Relaxed structures: P4/mmm PdHg(101) on R-3 ZnPtF6(01-12)

7 cells of PdHg(101) on 4 of ZnPtF6(01-12), with [10-1] along [2-1-10]; the film is strained by +1.6% and +0.7% in the plane and −0.9% along its normal. The learned potential PET-MAD placed the film on the substrate, for up to three pairs of terminations. DFT then relaxed up to 6 Å on each side of the interface, with the rest of the substrate held and the rest of the film rigid, and the same atoms of each slab alone.

The interface (120 F, 35 Hg, 35 Pd, 20 Pt and 20 Zn atoms), relaxed in r2SCAN+rVV10:
230
Lattice="4.8846 0 0 0 21.5409 0 0 0 43.2" pbc="T T F"
F 3.167 4.907 6.833
F 3.167 10.292 6.833
F 3.167 15.677 6.833
F 3.167 21.062 6.833
F 0.874 0.302 8.005
F 1.583 2.999 7.985
F 0.874 5.687 8.005
F 1.583 8.384 7.985
F 0.874 11.072 8.005
F 1.583 13.769 7.985
F 0.874 16.457 8.005
F 1.583 19.155 7.985
Pt 2.44 4.661 8.559
Pt 2.44 10.046 8.559
Pt 2.44 15.432 8.559
Pt 2.44 20.817 8.559
Zn 0.079 1.945 8.743
Zn 0.079 7.33 8.743
Zn 0.079 12.716 8.743
Zn 0.079 18.101 8.743
F 3.281 0.951 9.113
F 4.012 3.636 9.088
F 3.281 6.336 9.113
F 4.012 9.021 9.088
F 3.281 11.722 9.113
F 4.012 14.407 9.088
F 3.281 17.107 9.113
F 4.012 19.792 9.088
F 1.676 4.379 10.38
F 1.676 9.764 10.38
F 1.676 15.149 10.38
F 1.676 20.534 10.38
F 0.845 1.685 10.53
F 0.845 7.071 10.53
F 0.845 12.456 10.53
F 0.845 17.841 10.53
F 3.326 2.418 11.655
F 4.087 5.148 11.672
F 3.326 7.803 11.655
F 4.087 10.534 11.672
F 3.326 13.188 11.655
F 4.087 15.919 11.672
F 3.326 18.574 11.655
F 4.087 21.304 11.672
Zn 2.434 4.13 12.23
Zn 2.434 9.515 12.23
Zn 2.434 14.901 12.23
Zn 2.434 20.286 12.23
Pt 0.007 1.435 12.273
Pt 0.007 6.82 12.273
Pt 0.007 12.205 12.273
Pt 0.007 17.59 12.273
F 1.589 0.464 12.848
F 0.797 3.119 12.833
F 1.589 5.849 12.848
F 0.797 8.504 12.833
F 1.589 11.234 12.848
F 0.797 13.889 12.833
F 1.589 16.619 12.848
F 0.797 19.274 12.833
F 4.093 1.187 14.024
F 4.093 6.572 14.024
F 4.093 11.957 14.024
F 4.093 17.343 14.024
F 3.234 3.893 14.092
F 3.234 9.278 14.092
F 3.234 14.663 14.092
F 3.234 20.048 14.092
F 1.645 1.961 15.283
F 0.853 4.616 15.269
F 1.645 7.346 15.283
F 0.853 10.001 15.269
F 1.645 12.731 15.283
F 0.853 15.386 15.269
F 1.645 18.116 15.283
F 0.853 20.772 15.269
Zn 0 0.955 15.86
Pt 2.442 3.647 15.86
Zn 0 6.34 15.86
Pt 2.442 9.033 15.86
Zn 0 11.725 15.86
Pt 2.442 14.418 15.86
Zn 0 17.11 15.86
Pt 2.442 19.803 15.86
F 3.24 5.334 16.436
F 3.24 10.719 16.436
F 3.24 16.104 16.436
F 3.24 21.489 16.436
F 4.031 2.679 16.451
F 4.031 8.064 16.451
F 4.031 13.449 16.451
F 4.031 18.834 16.451
F 1.651 3.402 17.628
F 1.651 8.787 17.628
F 1.651 14.172 17.628
F 1.651 19.558 17.628
F 0.791 0.723 17.696
F 0.791 6.108 17.696
F 0.791 11.493 17.696
F 0.791 16.878 17.696
F 3.296 1.446 18.872
F 4.087 4.176 18.887
F 3.296 6.831 18.872
F 4.087 9.561 18.887
F 3.296 12.216 18.872
F 4.087 14.947 18.887
F 3.296 17.602 18.872
F 4.087 20.332 18.887
Pt 4.878 0.472 19.442
Pt 4.878 5.858 19.446
Pt 4.878 11.242 19.448
Pt 4.878 16.626 19.445
Zn 2.454 3.163 19.491
Zn 2.455 8.545 19.501
Zn 2.456 13.928 19.503
Zn 2.455 19.315 19.491
F 0.806 2.14 20.032
F 0.803 7.525 20.041
F 0.804 12.908 20.044
F 0.808 18.292 20.036
F 1.559 21.026 20.045
F 1.557 4.872 20.057
F 1.557 10.256 20.062
F 1.557 15.638 20.057
F 4.043 0.22 21.179
F 4.048 5.612 21.189
F 4.053 10.983 21.194
F 4.046 16.361 21.185
F 3.268 2.946 21.32
F 3.276 19.05 21.309
F 3.229 8.3 21.352
F 3.225 13.655 21.352
F 1.681 0.869 22.504
F 0.918 3.588 22.619
F 1.664 6.243 22.596
F 1.653 11.656 22.648
F 1.659 17.051 22.57
F 0.927 19.769 22.569
F 0.913 8.997 22.675
F 0.914 14.402 22.66
Zn 4.867 5.262 22.93
Zn 4.865 16.084 22.939
Zn 0.009 21.443 22.912
Zn 4.854 10.677 22.953
Pt 2.532 2.543 23.121
Pt 2.524 18.743 23.125
Pt 2.521 7.939 23.172
Pt 2.517 13.362 23.186
F 4.127 1.496 23.747
F 3.421 4.194 23.82
F 4.111 6.865 23.778
F 3.416 9.608 23.838
F 4.096 12.288 23.799
F 3.416 15.037 23.819
F 4.093 17.689 23.774
F 3.425 20.401 23.781
F 1.763 2.132 24.85
F 1.803 7.595 24.941
F 1.729 18.5 24.876
F 1.797 13.132 24.978
Hg 4.085 10.201 26.742
Hg 4.111 0.963 26.787
Hg 4.092 4.059 26.769
Hg 4.127 7.116 26.816
Hg 4.134 13.275 26.827
Hg 4.096 16.349 26.751
Hg 4.119 19.446 26.809
Pd 1.628 5.564 27.038
Pd 1.609 8.706 27.035
Pd 1.618 11.699 27.024
Pd 1.63 14.846 27.027
Pd 1.602 2.538 27.063
Pd 1.613 17.864 27.059
Pd 1.637 20.979 27.052
Pd 4.525 2.514 29.218
Pd 4.527 5.586 29.229
Hg 2.115 7.13 29.25
Pd 4.524 8.669 29.218
Pd 4.525 11.733 29.224
Hg 2.113 13.275 29.245
Pd 4.528 14.818 29.223
Pd 4.524 17.888 29.22
Pd 4.529 20.975 29.231
Hg 2.12 0.976 29.264
Hg 2.118 4.051 29.268
Hg 2.115 10.202 29.256
Hg 2.118 16.35 29.262
Hg 2.117 19.429 29.264
Hg 0.131 0.97 31.551
Pd 2.573 2.508 31.551
Hg 0.131 4.047 31.551
Pd 2.573 5.586 31.551
Hg 0.131 7.124 31.551
Pd 2.573 8.663 31.551
Hg 0.131 10.201 31.551
Pd 2.573 11.74 31.551
Hg 0.131 13.279 31.551
Pd 2.573 14.817 31.551
Hg 0.131 16.356 31.551
Pd 2.573 17.895 31.551
Hg 0.131 19.433 31.551
Pd 2.573 20.972 31.551
Hg 3.031 0.969 33.855
Pd 0.624 2.508 33.871
Hg 3.031 4.047 33.855
Pd 0.624 5.585 33.871
Hg 3.031 7.124 33.855
Pd 0.624 8.663 33.871
Hg 3.031 10.201 33.855
Pd 0.624 11.74 33.871
Hg 3.031 13.278 33.855
Pd 0.624 14.817 33.871
Hg 3.031 16.356 33.855
Pd 0.624 17.894 33.871
Hg 3.031 19.433 33.855
Pd 0.624 20.972 33.871
Pd 3.502 2.507 36.095
Pd 3.502 5.585 36.095
Pd 3.502 8.662 36.095
Pd 3.502 11.739 36.095
Pd 3.502 14.816 36.095
Pd 3.502 17.894 36.095
Pd 3.502 20.971 36.095
Hg 1.022 0.967 36.358
Hg 1.022 4.044 36.358
Hg 1.022 7.122 36.358
Hg 1.022 10.199 36.358
Hg 1.022 13.276 36.358
Hg 1.022 16.354 36.358
Hg 1.022 19.431 36.358

The strained slab of P4/mmm PdHg(101) alone (35 Hg and 35 Pd atoms), relaxed in r2SCAN+rVV10:
70
Lattice="4.8846 0 0 0 21.5409 0 0 0 23.04" pbc="T T F"
Hg 4.022 0.969 6.739
Hg 4.026 4.045 6.741
Hg 4.026 7.123 6.741
Hg 4.026 10.2 6.741
Hg 4.023 13.278 6.74
Hg 4.021 16.355 6.741
Hg 4.02 19.432 6.741
Pd 1.556 2.506 7.005
Pd 1.558 5.585 7.005
Pd 1.557 8.662 7.005
Pd 1.557 11.741 7.005
Pd 1.552 14.816 7.005
Pd 1.553 17.893 7.005
Pd 1.552 20.971 7.005
Hg 2.037 0.969 9.221
Pd 4.446 2.508 9.201
Hg 2.035 4.046 9.22
Pd 4.445 5.585 9.201
Hg 2.035 7.124 9.22
Pd 4.445 8.662 9.201
Hg 2.035 10.201 9.22
Pd 4.445 11.74 9.201
Hg 2.035 13.278 9.221
Pd 4.445 14.817 9.201
Hg 2.035 16.355 9.22
Pd 4.444 17.895 9.201
Hg 2.035 19.433 9.22
Pd 4.447 20.973 9.201
Hg 0.046 0.969 11.517
Pd 2.488 2.508 11.517
Hg 0.046 4.046 11.517
Pd 2.488 5.585 11.517
Hg 0.046 7.124 11.517
Pd 2.488 8.662 11.517
Hg 0.046 10.201 11.517
Pd 2.488 11.739 11.517
Hg 0.046 13.278 11.517
Pd 2.488 14.817 11.517
Hg 0.046 16.355 11.517
Pd 2.488 17.894 11.517
Hg 0.046 19.433 11.517
Pd 2.488 20.971 11.517
Hg 2.946 0.969 13.822
Pd 0.539 2.507 13.837
Hg 2.946 4.046 13.822
Pd 0.539 5.585 13.837
Hg 2.946 7.123 13.822
Pd 0.539 8.662 13.837
Hg 2.946 10.2 13.822
Pd 0.539 11.739 13.837
Hg 2.946 13.278 13.822
Pd 0.539 14.816 13.837
Hg 2.946 16.355 13.822
Pd 0.539 17.894 13.837
Hg 2.946 19.432 13.822
Pd 0.539 20.971 13.837
Pd 3.417 2.506 16.061
Pd 3.417 5.584 16.061
Pd 3.417 8.661 16.061
Pd 3.417 11.738 16.061
Pd 3.417 14.816 16.061
Pd 3.417 17.893 16.061
Pd 3.417 20.97 16.061
Hg 0.937 0.966 16.325
Hg 0.937 4.044 16.325
Hg 0.937 7.121 16.325
Hg 0.937 10.198 16.325
Hg 0.937 13.275 16.325
Hg 0.937 16.353 16.325
Hg 0.937 19.43 16.325
